Relaxed structures from a DFT study of an adlayer of SiH3 on Si-terminated NiSi2(111)

They can include metastable forms and reference structures, such as a clean host or a free molecule. Learned potentials proposed many of the starting structures, and made any amorphous part.

A slab (H30Ni36Si82), relaxed in rev-vdW-DF2 with the first 54 atoms held:
148
Lattice="11.5344 0 0 -5.7672 9.9891 0 0 0 27.5" pbc="T T F"
Si 0 2.22 6
Si 3.845 2.22 6
Si 7.69 2.22 6
Si -1.922 5.55 6
Si 1.922 5.55 6
Si 5.767 5.55 6
Si -3.845 8.879 6
Si 0 8.879 6
Si 3.845 8.879 6
Ni 1.922 1.11 6.785
Ni 5.767 1.11 6.785
Ni 9.612 1.11 6.785
Ni 0 4.44 6.785
Ni 3.845 4.44 6.785
Ni 7.69 4.44 6.785
Ni -1.922 7.769 6.785
Ni 1.922 7.769 6.785
Ni 5.767 7.769 6.785
Si 0 0 7.57
Si 3.845 0 7.57
Si 7.69 0 7.57
Si -1.922 3.33 7.57
Si 1.922 3.33 7.57
Si 5.767 3.33 7.57
Si -3.845 6.659 7.57
Si 0 6.659 7.57
Si 3.845 6.659 7.57
Si 1.922 1.11 9.139
Si 5.767 1.11 9.139
Si 9.612 1.11 9.139
Si 0 4.44 9.139
Si 3.845 4.44 9.139
Si 7.69 4.44 9.139
Si -1.922 7.769 9.139
Si 1.922 7.769 9.139
Si 5.767 7.769 9.139
Ni 0 0 9.924
Ni 3.845 0 9.924
Ni 7.69 0 9.924
Ni -1.922 3.33 9.924
Ni 1.922 3.33 9.924
Ni 5.767 3.33 9.924
Ni -3.845 6.659 9.924
Ni 0 6.659 9.924
Ni 3.845 6.659 9.924
Si 0 2.22 10.709
Si 3.845 2.22 10.709
Si 7.69 2.22 10.709
Si -1.922 5.55 10.709
Si 1.922 5.55 10.709
Si 5.767 5.55 10.709
Si -3.845 8.879 10.709
Si 0 8.879 10.709
Si 3.845 8.879 10.709
Si -1.902 3.314 12.284
Si 1.958 3.302 12.284
Si 5.79 3.321 12.286
Si -3.82 6.641 12.281
Si 0.037 6.65 12.284
Si 3.882 6.646 12.284
Si -5.733 9.964 12.283
Si -1.895 9.956 12.285
Si 1.967 9.974 12.287
Ni 0.025 2.196 13.028
Ni -1.887 5.54 13.026
Ni 1.964 5.524 13.028
Ni 5.794 5.546 13.049
Ni -3.822 8.843 13.049
Ni 3.882 2.181 13.057
Ni 7.706 2.207 13.057
Ni 0.048 8.872 13.057
Ni 3.897 8.857 13.053
Si 0.034 4.419 13.746
Si 1.936 1.068 13.788
Si 9.648 1.082 13.791
Si 3.888 4.422 13.79
Si 7.719 4.449 13.788
Si 1.986 7.739 13.789
Si -1.893 7.752 13.79
Si 5.804 1.089 13.859
Si 5.804 7.748 13.911
Si 3.85 2.158 15.438
Si 7.738 2.247 15.439
Si 0.104 8.824 15.44
Si 0.022 2.168 15.458
Si 2.009 5.504 15.459
Si -1.871 5.556 15.452
Si 5.798 5.576 15.506
Si -3.825 8.795 15.503
Si 3.959 8.843 15.514
Ni 1.918 1.031 16.04
Ni 9.644 1.1 16.047
Ni 0.053 4.409 15.983
Ni 3.893 4.383 16.047
Ni 7.734 4.482 16.04
Ni -1.84 7.745 16.045
Ni 2.043 7.713 16.042
Ni 5.819 1.08 16.193
Ni 5.822 7.739 16.216
Si 1.92 3.255 16.799
Si 5.794 3.341 16.8
Si -1.881 3.371 16.803
Si 0.118 6.602 16.805
Si -1.89 9.91 16.801
Si 2.024 9.965 16.804
Si 11.53 0 17.119
Si 3.901 6.568 17.117
Si -3.735 6.662 17.117
Si 5.811 1.081 18.485
H 6.094 5.442 18.758
H 3.685 8.652 18.769
H -3.869 9.128 18.755
H -0.332 2.262 18.947
H 2.088 5.167 18.932
H -1.619 5.796 18.945
Si 3.01 0.121 18.953
H 2.431 1.482 19.012
H 7.843 3.8 19.029
Si 6.376 3.986 18.958
H 1.386 7.95 19.018
Si 2.279 9.129 18.96
H 4.629 1.769 19.102
H 6.99 1.76 19.117
Si -1.67 2.913 19.069
Si 2.182 3.683 19.066
Si -0.389 6.633 19.07
H 0.036 9.707 19.111
H 8.87 1.905 19.5
H 3.54 3.315 19.526
H -0.765 7.995 19.512
Si 11.439 0.09 19.593
Si 3.862 6.455 19.586
Si -3.628 6.695 19.588
H 1.177 3.28 20.091
H -1.537 3.972 20.11
H 0.465 5.986 20.107
H 6.566 7.044 20.093
H 4.836 7.436 20.096
H 6.043 8.742 20.093
H 10.113 0.395 20.183
H 5.756 3.556 20.245
H 4.256 5.146 20.162
H -2.696 7.691 20.171
H -2.08 9.801 20.246
H 0.85 1.018 20.278
H 8.242 5.414 20.275
H 2.585 6.804 20.272
H 2.207 9.873 20.251

A slab (H30Ni36Si82), relaxed in rev-vdW-DF2 with the first 54 atoms held:
148
Lattice="11.5344 0 0 -5.7672 9.9891 0 0 0 27.5" pbc="T T F"
Si 0 2.22 6
Si 3.845 2.22 6
Si 7.69 2.22 6
Si -1.922 5.55 6
Si 1.922 5.55 6
Si 5.767 5.55 6
Si -3.845 8.879 6
Si 0 8.879 6
Si 3.845 8.879 6
Ni 1.922 1.11 6.785
Ni 5.767 1.11 6.785
Ni 9.612 1.11 6.785
Ni 0 4.44 6.785
Ni 3.845 4.44 6.785
Ni 7.69 4.44 6.785
Ni -1.922 7.769 6.785
Ni 1.922 7.769 6.785
Ni 5.767 7.769 6.785
Si 0 0 7.57
Si 3.845 0 7.57
Si 7.69 0 7.57
Si -1.922 3.33 7.57
Si 1.922 3.33 7.57
Si 5.767 3.33 7.57
Si -3.845 6.659 7.57
Si 0 6.659 7.57
Si 3.845 6.659 7.57
Si 1.922 1.11 9.139
Si 5.767 1.11 9.139
Si 9.612 1.11 9.139
Si 0 4.44 9.139
Si 3.845 4.44 9.139
Si 7.69 4.44 9.139
Si -1.922 7.769 9.139
Si 1.922 7.769 9.139
Si 5.767 7.769 9.139
Ni 0 0 9.924
Ni 3.845 0 9.924
Ni 7.69 0 9.924
Ni -1.922 3.33 9.924
Ni 1.922 3.33 9.924
Ni 5.767 3.33 9.924
Ni -3.845 6.659 9.924
Ni 0 6.659 9.924
Ni 3.845 6.659 9.924
Si 0 2.22 10.709
Si 3.845 2.22 10.709
Si 7.69 2.22 10.709
Si -1.922 5.55 10.709
Si 1.922 5.55 10.709
Si 5.767 5.55 10.709
Si -3.845 8.879 10.709
Si 0 8.879 10.709
Si 3.845 8.879 10.709
Si -1.894 3.312 12.285
Si 1.961 3.302 12.284
Si 5.8 3.324 12.285
Si -3.814 6.643 12.28
Si 0.037 6.648 12.287
Si 3.879 6.641 12.286
Si -5.735 9.96 12.285
Si -1.894 9.964 12.285
Si 1.963 9.972 12.287
Ni 0.032 2.192 13.029
Ni -1.886 5.536 13.031
Ni 1.957 5.519 13.029
Ni 5.804 5.548 13.043
Ni 3.886 8.853 13.049
Ni 3.893 2.194 13.052
Ni 7.716 2.204 13.051
Ni -3.82 8.848 13.051
Ni 0.042 8.873 13.056
Si 1.949 1.079 13.78
Si 5.811 1.092 13.849
Si 9.654 1.079 13.79
Si 0.032 4.413 13.763
Si 3.891 4.434 13.796
Si 7.723 4.441 13.787
Si -1.893 7.747 13.788
Si 1.975 7.734 13.8
Si 5.799 7.75 13.893
Si 3.898 2.196 15.433
Si 7.787 2.23 15.437
Si 0.093 8.825 15.442
Si 0.049 2.159 15.465
Si -1.854 5.53 15.468
Si 2.005 5.498 15.468
Si 5.828 5.574 15.496
Si -3.821 8.804 15.493
Si 3.928 8.816 15.507
Ni 1.964 1.056 16.03
Ni 9.667 1.072 16.045
Ni 0.055 4.387 16.004
Ni 7.766 4.447 16.037
Ni -1.851 7.737 16.042
Ni 3.918 4.425 16.052
Ni 2.006 7.702 16.057
Ni 5.837 1.096 16.178
Ni 5.809 7.741 16.188
Si 1.976 3.267 16.82
Si 5.871 3.348 16.794
Si 0.095 6.579 16.837
Si -1.867 9.93 16.778
Si 2.018 9.966 16.807
Si -1.835 3.311 16.898
Si -3.754 6.633 17.045
Si -5.734 9.967 17.033
Si 3.882 6.616 17.172
Si 5.783 1.141 18.477
H -3.78 8.97 18.578
H 5.7 5.485 18.665
H 3.489 8.584 18.763
Si 2.97 0.06 18.91
Si 5.299 4.067 18.946
H 2.076 5.343 18.908
Si 1.568 3.942 19.023
H 3.833 3.87 18.963
H -1.74 5.726 19.032
H 1.165 7.984 18.97
Si 2.109 9.124 18.974
H 2.283 1.365 19.067
H 4.565 1.809 19.082
H 6.947 1.794 19.128
Si -0.578 6.675 19.077
H -0.031 9.766 19.105
Si 9.129 3.169 19.201
H 7.803 3.826 19.238
H 0.1 4.064 19.179
H -1.081 8.05 19.298
Si -0.131 0.451 19.395
H 8.936 1.74 19.538
H 0 1.936 19.494
Si -3.926 6.816 19.465
H 6.352 7.582 19.607
Si 3.749 6.703 19.728
H 10.087 0.094 19.97
H 7.465 5.525 20.19
H 0.268 6.287 20.246
H -2.893 7.552 20.241
H -2.128 9.721 20.203
H 2.121 3.297 20.254
H 5.86 3.636 20.259
H -1.563 3.775 20.27
H 2.429 7.021 20.35
H 4.676 7.721 20.29
H 2.096 9.823 20.293
H -4.913 9.847 20.351
H 4.141 5.442 20.454

A slab (H30Ni36Si82), relaxed in rev-vdW-DF2 with the first 54 atoms held:
148
Lattice="11.5344 0 0 -5.7672 9.9891 0 0 0 27.5" pbc="T T F"
Si 0 2.22 6
Si 3.845 2.22 6
Si 7.69 2.22 6
Si -1.922 5.55 6
Si 1.922 5.55 6
Si 5.767 5.55 6
Si -3.845 8.879 6
Si 0 8.879 6
Si 3.845 8.879 6
Ni 1.922 1.11 6.785
Ni 5.767 1.11 6.785
Ni 9.612 1.11 6.785
Ni 0 4.44 6.785
Ni 3.845 4.44 6.785
Ni 7.69 4.44 6.785
Ni -1.922 7.769 6.785
Ni 1.922 7.769 6.785
Ni 5.767 7.769 6.785
Si 0 0 7.57
Si 3.845 0 7.57
Si 7.69 0 7.57
Si -1.922 3.33 7.57
Si 1.922 3.33 7.57
Si 5.767 3.33 7.57
Si -3.845 6.659 7.57
Si 0 6.659 7.57
Si 3.845 6.659 7.57
Si 1.922 1.11 9.139
Si 5.767 1.11 9.139
Si 9.612 1.11 9.139
Si 0 4.44 9.139
Si 3.845 4.44 9.139
Si 7.69 4.44 9.139
Si -1.922 7.769 9.139
Si 1.922 7.769 9.139
Si 5.767 7.769 9.139
Ni 0 0 9.924
Ni 3.845 0 9.924
Ni 7.69 0 9.924
Ni -1.922 3.33 9.924
Ni 1.922 3.33 9.924
Ni 5.767 3.33 9.924
Ni -3.845 6.659 9.924
Ni 0 6.659 9.924
Ni 3.845 6.659 9.924
Si 0 2.22 10.709
Si 3.845 2.22 10.709
Si 7.69 2.22 10.709
Si -1.922 5.55 10.709
Si 1.922 5.55 10.709
Si 5.767 5.55 10.709
Si -3.845 8.879 10.709
Si 0 8.879 10.709
Si 3.845 8.879 10.709
Si -1.883 3.314 12.283
Si 1.949 3.316 12.295
Si 5.803 3.297 12.285
Si 0.035 6.641 12.283
Si -3.808 6.651 12.281
Si 3.876 6.651 12.285
Si -5.729 9.987 12.288
Si -1.893 9.974 12.284
Si 1.951 9.955 12.279
Ni 3.876 2.2 13.042
Ni 7.743 2.166 13.046
Ni -1.879 5.538 13.04
Ni 1.96 5.543 13.033
Ni 5.795 5.523 13.023
Ni -3.806 8.872 13.047
Ni 0.023 8.853 13.038
Ni 0.023 2.21 13.071
Ni 3.883 8.88 13.057
Si 7.732 4.415 13.719
Si 1.958 1.099 13.833
Si 5.785 1.077 13.782
Si 0.051 4.442 13.835
Si 3.864 4.417 13.798
Si 5.812 7.747 13.764
Si -1.888 7.752 13.841
Si 1.949 7.75 13.795
Si 9.668 1.088 13.89
Si 7.741 2.134 15.419
Si 5.833 5.502 15.422
Si 0.08 2.25 15.496
Si 3.873 2.194 15.501
Si 1.978 5.534 15.508
Si -1.842 5.559 15.465
Si 0.026 8.82 15.473
Si 3.931 8.831 15.453
Si -3.761 8.882 15.476
Ni 5.797 1.063 16.034
Ni 7.762 4.371 15.95
Ni 5.859 7.717 16.013
Ni 1.98 7.756 16.049
Ni 1.958 1.114 16.097
Ni 3.875 4.407 16.05
Ni 0.081 4.459 16.102
Ni -1.876 7.746 16.117
Ni 9.684 1.067 16.243
Si -1.901 3.344 16.785
Si 5.867 3.323 16.768
Si 3.949 6.62 16.832
Si 1.944 9.918 16.849
Si -3.778 6.589 16.885
Si -5.656 9.928 16.884
Si -1.885 9.961 16.996
Si 1.984 3.306 17.147
Si 0.071 6.677 17.074
Si 9.636 1.163 18.536
H 4.092 2.207 18.55
H -1.84 5.535 18.675
H -0.105 9.205 18.818
Si 4.933 3.394 18.895
H 0.051 4.021 18.907
Si -1.428 4.112 18.938
H 2.015 5.948 18.891
H -4.11 8.381 18.87
Si 6.805 0.17 19.001
H 4.031 4.567 19.033
Si 3.225 6.811 19.048
H 6.27 1.545 19.077
H -0.702 1.87 19.103
H 8.45 1.895 19.113
Si 7.34 5.792 19.074
Si 6.11 9.062 19.056
H 7.673 4.338 19.181
H 5.854 5.833 19.22
H 2.788 8.214 19.233
H 3.876 9.833 19.243
H 5.14 7.959 19.273
Si 3.502 0.145 19.366
H 2.21 0.889 19.369
Si -0.114 6.862 19.521
Si 1.842 3.233 19.719
H -1.461 7.43 19.747
H -2.525 8.842 20.044
H 0.786 2.305 20.221
H 5.652 3.219 20.194
H -3.595 6.5 20.246
H 0.882 7.72 20.221
H 4.463 0.843 20.271
H -1.928 3.701 20.284
H 1.607 4.569 20.328
H -0.075 5.608 20.329
H 3.941 6.368 20.283
H -5.394 9.89 20.298
H 1.711 9.853 20.297
H 3.092 2.794 20.423

A slab (H30Ni36Si82), relaxed in rev-vdW-DF2 with the first 54 atoms held:
148
Lattice="11.5344 0 0 -5.7672 9.9891 0 0 0 27.5" pbc="T T F"
Si 0 2.22 6
Si 3.845 2.22 6
Si 7.69 2.22 6
Si -1.922 5.55 6
Si 1.922 5.55 6
Si 5.767 5.55 6
Si -3.845 8.879 6
Si 0 8.879 6
Si 3.845 8.879 6
Ni 1.922 1.11 6.785
Ni 5.767 1.11 6.785
Ni 9.612 1.11 6.785
Ni 0 4.44 6.785
Ni 3.845 4.44 6.785
Ni 7.69 4.44 6.785
Ni -1.922 7.769 6.785
Ni 1.922 7.769 6.785
Ni 5.767 7.769 6.785
Si 0 0 7.57
Si 3.845 0 7.57
Si 7.69 0 7.57
Si -1.922 3.33 7.57
Si 1.922 3.33 7.57
Si 5.767 3.33 7.57
Si -3.845 6.659 7.57
Si 0 6.659 7.57
Si 3.845 6.659 7.57
Si 1.922 1.11 9.139
Si 5.767 1.11 9.139
Si 9.612 1.11 9.139
Si 0 4.44 9.139
Si 3.845 4.44 9.139
Si 7.69 4.44 9.139
Si -1.922 7.769 9.139
Si 1.922 7.769 9.139
Si 5.767 7.769 9.139
Ni 0 0 9.924
Ni 3.845 0 9.924
Ni 7.69 0 9.924
Ni -1.922 3.33 9.924
Ni 1.922 3.33 9.924
Ni 5.767 3.33 9.924
Ni -3.845 6.659 9.924
Ni 0 6.659 9.924
Ni 3.845 6.659 9.924
Si 0 2.22 10.709
Si 3.845 2.22 10.709
Si 7.69 2.22 10.709
Si -1.922 5.55 10.709
Si 1.922 5.55 10.709
Si 5.767 5.55 10.709
Si -3.845 8.879 10.709
Si 0 8.879 10.709
Si 3.845 8.879 10.709
Si -1.894 3.311 12.286
Si 1.966 3.305 12.285
Si 5.798 3.323 12.286
Si -3.819 6.645 12.28
Si 0.033 6.644 12.284
Si 3.882 6.647 12.286
Si -5.732 9.967 12.284
Si -1.897 9.959 12.287
Si 1.96 9.969 12.287
Ni 0.038 2.201 13.031
Ni -1.892 5.534 13.028
Ni 1.96 5.527 13.025
Ni 5.799 5.55 13.048
Ni 3.891 8.86 13.047
Ni 3.893 2.187 13.054
Ni 7.714 2.199 13.052
Ni -3.827 8.849 13.052
Ni 0.039 8.862 13.055
Si 1.949 1.077 13.796
Si 5.808 1.081 13.846
Si 9.661 1.084 13.786
Si 0.034 4.424 13.759
Si 3.886 4.43 13.793
Si 7.718 4.441 13.78
Si -1.903 7.747 13.79
Si 1.981 7.74 13.797
Si 5.797 7.751 13.905
Si 3.899 2.185 15.438
Si 7.779 2.223 15.431
Si 0.083 8.804 15.438
Si 0.073 2.189 15.468
Si -1.869 5.538 15.463
Si 2.013 5.524 15.462
Si 5.821 5.582 15.509
Si -3.837 8.822 15.505
Si 3.946 8.848 15.5
Ni 9.685 1.101 16.039
Ni 0.062 4.427 15.998
Ni 3.912 4.422 16.047
Ni 7.746 4.443 16.027
Ni -1.875 7.733 16.044
Ni 1.965 1.071 16.051
Ni 2.026 7.72 16.054
Ni 5.835 1.058 16.174
Ni 5.805 7.753 16.206
Si -1.823 3.34 16.841
Si 1.992 3.328 16.831
Si 5.851 3.311 16.779
Si -1.876 9.912 16.792
Si 2.027 9.971 16.784
Si 0.098 6.614 16.851
Si 0.025 0.015 17.1
Si -3.774 6.63 17.063
Si 3.899 6.608 17.151
Si 5.832 1.044 18.481
H 5.813 5.351 18.626
H 3.824 8.868 18.613
H -3.872 9.101 18.676
Si 2.981 0.115 18.933
H 0.119 2.337 18.914
Si 2.39 9.165 18.934
H 2.475 1.506 18.973
Si 1.167 3.403 19.024
H 3.836 3.901 19.031
Si 5.32 3.975 18.952
H 4.635 1.74 19.097
H 6.979 1.743 19.108
Si 9.108 3.213 19.106
H 7.767 3.83 19.12
H -1.716 5.811 19.099
Si -0.579 6.784 19.093
H 1.587 7.918 19.058
H 0.065 9.671 19.114
H 0.41 4.669 19.178
H -1.144 8.145 19.239
H 8.917 1.784 19.411
Si 7.556 6.674 19.496
Si 11.414 0.075 19.568
Si 3.55 6.374 19.63
H 6.151 7.09 19.711
H 2.248 5.662 19.765
H 10.263 0.843 20.092
H 5.477 8.679 20.061
H -1.585 3.818 20.178
H -3.119 7.658 20.21
H -2.15 9.788 20.247
H 2.323 9.906 20.226
H 1.046 0.608 20.343
H 1.965 3.186 20.269
H 5.893 3.557 20.266
H 7.745 5.41 20.252
H 0.268 6.523 20.295
H 3.444 7.626 20.449
H 4.529 5.606 20.467

A slab (H33Ni36Si83), relaxed in rev-vdW-DF2 with the first 54 atoms held:
152
Lattice="11.5344 0 0 -5.7672 9.9891 0 0 0 27.5" pbc="T T F"
Si 0 2.22 6
Si 3.845 2.22 6
Si 7.69 2.22 6
Si -1.922 5.55 6
Si 1.922 5.55 6
Si 5.767 5.55 6
Si -3.845 8.879 6
Si 0 8.879 6
Si 3.845 8.879 6
Ni 1.922 1.11 6.785
Ni 5.767 1.11 6.785
Ni 9.612 1.11 6.785
Ni 0 4.44 6.785
Ni 3.845 4.44 6.785
Ni 7.69 4.44 6.785
Ni -1.922 7.769 6.785
Ni 1.922 7.769 6.785
Ni 5.767 7.769 6.785
Si 0 0 7.57
Si 3.845 0 7.57
Si 7.69 0 7.57
Si -1.922 3.33 7.57
Si 1.922 3.33 7.57
Si 5.767 3.33 7.57
Si -3.845 6.659 7.57
Si 0 6.659 7.57
Si 3.845 6.659 7.57
Si 1.922 1.11 9.139
Si 5.767 1.11 9.139
Si 9.612 1.11 9.139
Si 0 4.44 9.139
Si 3.845 4.44 9.139
Si 7.69 4.44 9.139
Si -1.922 7.769 9.139
Si 1.922 7.769 9.139
Si 5.767 7.769 9.139
Ni 0 0 9.924
Ni 3.845 0 9.924
Ni 7.69 0 9.924
Ni -1.922 3.33 9.924
Ni 1.922 3.33 9.924
Ni 5.767 3.33 9.924
Ni -3.845 6.659 9.924
Ni 0 6.659 9.924
Ni 3.845 6.659 9.924
Si 0 2.22 10.709
Si 3.845 2.22 10.709
Si 7.69 2.22 10.709
Si -1.922 5.55 10.709
Si 1.922 5.55 10.709
Si 5.767 5.55 10.709
Si -3.845 8.879 10.709
Si 0 8.879 10.709
Si 3.845 8.879 10.709
Si -1.895 3.312 12.286
Si 1.965 3.311 12.284
Si 5.805 3.315 12.275
Si -3.823 6.63 12.283
Si 0.043 6.643 12.292
Si 3.871 6.64 12.28
Si -5.73 9.967 12.278
Si -1.871 9.963 12.288
Si 1.965 9.972 12.279
Ni 0.033 2.207 13.03
Ni -1.89 5.529 13.024
Ni -3.804 8.845 13.037
Ni 3.883 8.863 13.037
Ni 3.908 2.207 13.061
Ni 7.713 2.198 13.053
Ni 1.96 5.517 13.051
Ni 5.78 5.521 13.054
Ni 0.066 8.87 13.068
Si 1.954 1.088 13.735
Si 9.649 1.09 13.798
Si 0.026 4.426 13.828
Si 7.728 4.433 13.793
Si -1.87 7.733 13.78
Si 1.988 7.729 13.844
Si 5.798 7.745 13.82
Si 5.825 1.085 13.875
Si 3.871 4.432 13.883
Si 0.021 2.185 15.442
Si 3.91 2.168 15.418
Si -3.784 8.814 15.434
Si 3.933 8.852 15.448
Si 7.785 2.233 15.454
Si -1.864 5.512 15.493
Si 1.945 5.516 15.483
Si 5.779 5.543 15.46
Si 0.128 8.796 15.472
Ni 1.977 1.059 15.978
Ni 7.737 4.435 16.043
Ni -1.794 7.724 16.03
Ni 9.673 1.101 16.062
Ni 0.02 4.403 16.093
Ni 2.046 7.687 16.124
Ni 5.814 7.747 16.091
Ni 5.839 1.085 16.221
Ni 3.875 4.41 16.221
Si 1.921 3.227 16.759
Si -3.815 6.677 16.81
Si -1.883 9.9 16.794
Si 2.038 9.97 16.78
Si 5.843 3.33 16.862
Si -5.697 9.98 16.957
Si -1.864 3.293 17.123
Si 0.083 6.599 17.117
Si 3.985 6.753 17.231
H 3.953 8.839 18.411
Si 5.882 0.862 18.513
H 0.066 2.075 18.522
Si 3.61 4.239 18.454
H -2.182 5.415 18.716
H 7.842 3.303 18.783
H -3.815 8.991 18.761
Si 0.935 3.241 18.908
Si -2.877 6.718 18.924
Si 2.54 9.083 18.861
H 0.119 9.41 18.937
Si 6.499 3.92 19.049
H 0.124 4.483 18.974
H 2.394 4.957 18.967
H 6.809 5.372 19.013
H 1.91 7.746 18.982
H -1.807 7.764 18.983
Si -2.691 9.975 18.998
H 2.539 1.362 19.08
H 3.687 2.924 19.14
H 7.037 1.49 19.212
H 4.814 4.882 19.151
H 4.72 1.461 19.251
Si 5.754 9.941 19.372
Si 9.442 3.118 19.717
Si 0.17 6.649 19.694
H 5.817 8.498 19.708
H 10.23 0.54 19.808
Si 4.202 6.684 19.903
H 8.715 1.874 20.097
H 1.602 2.989 20.22
H 1.435 6.066 20.224
H -3.606 6.781 20.227
H 2.416 9.798 20.162
H 0.975 0.603 20.285
H 5.638 6.529 20.275
H 0.048 8.022 20.27
H -2.074 9.59 20.303
H -0.743 2.922 20.384
H 6.066 3.455 20.405
H -0.901 5.864 20.384
H 8.89 4.242 20.535
H 3.757 7.986 20.519
H 3.442 5.698 20.735

A slab (H33Ni36Si83), relaxed in rev-vdW-DF2 with the first 54 atoms held:
152
Lattice="11.5344 0 0 -5.7672 9.9891 0 0 0 27.5" pbc="T T F"
Si 0 2.22 6
Si 3.845 2.22 6
Si 7.69 2.22 6
Si -1.922 5.55 6
Si 1.922 5.55 6
Si 5.767 5.55 6
Si -3.845 8.879 6
Si 0 8.879 6
Si 3.845 8.879 6
Ni 1.922 1.11 6.785
Ni 5.767 1.11 6.785
Ni 9.612 1.11 6.785
Ni 0 4.44 6.785
Ni 3.845 4.44 6.785
Ni 7.69 4.44 6.785
Ni -1.922 7.769 6.785
Ni 1.922 7.769 6.785
Ni 5.767 7.769 6.785
Si 0 0 7.57
Si 3.845 0 7.57
Si 7.69 0 7.57
Si -1.922 3.33 7.57
Si 1.922 3.33 7.57
Si 5.767 3.33 7.57
Si -3.845 6.659 7.57
Si 0 6.659 7.57
Si 3.845 6.659 7.57
Si 1.922 1.11 9.139
Si 5.767 1.11 9.139
Si 9.612 1.11 9.139
Si 0 4.44 9.139
Si 3.845 4.44 9.139
Si 7.69 4.44 9.139
Si -1.922 7.769 9.139
Si 1.922 7.769 9.139
Si 5.767 7.769 9.139
Ni 0 0 9.924
Ni 3.845 0 9.924
Ni 7.69 0 9.924
Ni -1.922 3.33 9.924
Ni 1.922 3.33 9.924
Ni 5.767 3.33 9.924
Ni -3.845 6.659 9.924
Ni 0 6.659 9.924
Ni 3.845 6.659 9.924
Si 0 2.22 10.709
Si 3.845 2.22 10.709
Si 7.69 2.22 10.709
Si -1.922 5.55 10.709
Si 1.922 5.55 10.709
Si 5.767 5.55 10.709
Si -3.845 8.879 10.709
Si 0 8.879 10.709
Si 3.845 8.879 10.709
Si -1.891 3.3 12.291
Si 1.958 3.305 12.285
Si 5.802 3.297 12.295
Si 0.036 6.636 12.281
Si 3.887 6.646 12.283
Si -3.802 6.66 12.288
Si -5.723 9.981 12.273
Si -1.881 9.981 12.276
Si 1.954 9.967 12.277
Ni 3.87 2.194 13.043
Ni -1.89 5.528 13.044
Ni 1.975 5.526 13.03
Ni 5.807 5.532 13.027
Ni 0.033 8.862 13.025
Ni 3.892 8.882 13.043
Ni 0.039 2.187 13.062
Ni 7.727 2.164 13.075
Ni -3.795 8.901 13.063
Si 0.048 4.424 13.788
Si 3.892 4.402 13.819
Si 7.722 4.408 13.774
Si -1.881 7.758 13.825
Si 1.954 7.753 13.753
Si 5.826 7.754 13.752
Si 1.978 1.11 13.923
Si 5.768 1.077 13.851
Si 9.661 1.091 13.884
Si 0.074 2.225 15.448
Si 2.011 5.53 15.442
Si 0.042 8.829 15.44
Si 3.935 8.823 15.417
Si 7.682 2.145 15.476
Si 3.896 2.197 15.517
Si -1.86 5.534 15.454
Si 5.852 5.486 15.457
Si -3.724 8.896 15.483
Ni 7.727 4.35 16.026
Ni 0.08 4.435 16.046
Ni 1.99 7.732 15.996
Ni 5.884 7.737 15.995
Ni 5.755 1.052 16.128
Ni 3.926 4.402 16.078
Ni -1.845 7.742 16.093
Ni 9.701 1.06 16.23
Ni 1.969 1.125 16.263
Si -1.889 3.331 16.781
Si -3.738 6.619 16.826
Si 3.985 6.619 16.801
Si 1.969 9.909 16.777
Si -5.694 9.885 16.924
Si 0.082 6.622 17.004
Si 5.782 3.293 17.113
Si 1.986 3.528 17.061
Si -1.762 9.794 17.253
Si 9.506 1.178 18.522
Si 2.012 1.319 18.473
H 0.143 8.77 18.493
H -1.877 5.495 18.575
H 1.988 6.022 18.648
H 3.337 1.951 18.808
H 8.235 1.859 18.94
Si 1.016 9.925 18.902
H 5.884 1.109 18.98
Si -1.507 4.08 18.962
H 7.56 4.497 18.981
Si 7.304 5.976 19.019
H 5.828 6.134 19.044
Si 3.168 6.906 18.954
H 2.622 8.278 19.026
H -0.048 3.876 19.128
H -4.393 8.113 19.1
Si 5.95 9.016 19.146
H -3.749 9.945 19.137
H 0.85 1.924 19.189
H 4.813 8.054 19.215
H 3.742 9.859 19.242
H -0.947 1.91 19.262
H 3.687 4.49 19.36
Si -0.207 6.789 19.434
H -1.5 7.53 19.408
Si 5.821 3.228 19.643
Si 2.338 3.884 19.556
Si -1.945 9.665 19.997
H 4.706 2.357 20.105
H 7.075 2.668 20.228
H 9.313 3.748 20.23
H 1.452 4.863 20.245
H 0.834 7.515 20.221
H 1.665 9.736 20.232
H -3.588 6.455 20.28
H 3.723 6.523 20.288
H 5.582 4.517 20.358
H -0.478 5.634 20.355
H -5.598 9.783 20.43
H 2.476 2.822 20.606
H -2.868 8.628 20.55
H -0.597 9.377 20.606
H 3.428 0.939 20.702
